Relaxed structures from a DFT study of the Σ3 (55-1)/(117)[1-10] asymmetric tilt grain boundary in fcc Ir

They can include metastable forms and reference structures, such as a clean host or a free molecule. Learned potentials proposed many of the starting structures, and made any amorphous part.

One form of the boundary (Ir47), relaxed in r2SCAN:
47
Lattice="2.7188 0 0 1.3594 9.7081 0.0019 -1.3594 1.7124 25.7804" pbc="T T T"
Ir 1.359 0 0
Ir 1.359 3.822 0.548
Ir 1.359 7.606 1.042
Ir 2.719 1.709 1.622
Ir 2.719 5.552 2.156
Ir 2.719 9.302 2.703
Ir 1.359 3.43 3.214
Ir 1.359 7.263 3.789
Ir 0 1.282 4.294
Ir 2.719 5.158 4.804
Ir 2.719 8.971 5.534
Ir 1.359 2.984 5.813
Ir 1.359 6.868 6.448
Ir 2.719 4.687 7.397
Ir 0 1.927 7.791
Ir 1.359 9.005 8.082
Ir 1.359 6.32 8.991
Ir 1.359 3.603 9.448
Ir 1.359 0.921 9.861
Ir 2.719 8.06 10.404
Ir 2.719 5.311 11.056
Ir 0 2.631 11.559
Ir 1.359 9.725 12.067
Ir 1.359 7.086 12.587
Ir 1.359 4.34 13.193
Ir 1.359 1.7 13.713
Ir 2.719 8.794 14.221
Ir 0 6.115 14.724
Ir 0 3.365 15.376
Ir 1.359 10.504 15.919
Ir 1.359 7.823 16.332
Ir 1.359 5.105 16.789
Ir 1.359 2.42 17.699
Ir 2.719 9.498 17.99
Ir 0 6.739 18.383
Ir 1.359 4.557 19.332
Ir 1.359 8.442 19.968
Ir 0 2.454 20.246
Ir 0 6.267 20.976
Ir 2.719 10.143 21.486
Ir 1.359 4.163 21.991
Ir 1.359 7.995 22.566
Ir 0 2.123 23.077
Ir 0 5.874 23.624
Ir 0 9.716 24.158
Ir 1.359 3.82 24.738
Ir 1.359 7.603 25.232

One form of the boundary (Ir48), relaxed in r2SCAN:
{"group": "C2/m", "cell": {"a": 19.416, "b": 2.719, "c": 27.589, "beta": 108.28}, "sites": [["Ir", "4i", 0.0144, 0.5, 0.5727], ["Ir", "4i", 0.028, 0, 0.8842], ["Ir", "4i", 0.0294, 0, 0.2207], ["Ir", "4i", 0.0316, 0.5, 0.0522], ["Ir", "4i", 0.0353, 0.5, 0.7168], ["Ir", "4i", 0.0465, 0, 0.3678], ["Ir", "4i", 0.0721, 0, 0.5087], ["Ir", "4i", 0.0918, 0.5, 0.8239], ["Ir", "4i", 0.0925, 0, 0.9895], ["Ir", "4i", 0.0973, 0.5, 0.1589], ["Ir", "4i", 0.1017, 0, 0.6582], ["Ir", "4i", 0.1077, 0.5, 0.3082], ["Ir", "4i", 0.1341, 0.5, 0.448], ["Ir", "4i", 0.1523, 0.5, 0.9288], ["Ir", "4i", 0.1556, 0, 0.7626], ["Ir", "4i", 0.1564, 0, 0.0914], ["Ir", "4i", 0.1575, 0.5, 0.5925], ["Ir", "4i", 0.1703, 0, 0.2529], ["Ir", "4i", 0.1959, 0, 0.388], ["Ir", "4i", 0.2144, 0, 0.8697], ["Ir", "4i", 0.2186, 0.5, 0.0301], ["Ir", "4i", 0.219, 0, 0.5305], ["Ir", "4i", 0.2289, 0, 0.1885], ["Ir", "4i", 0.2424, 0, 0.6735]]}
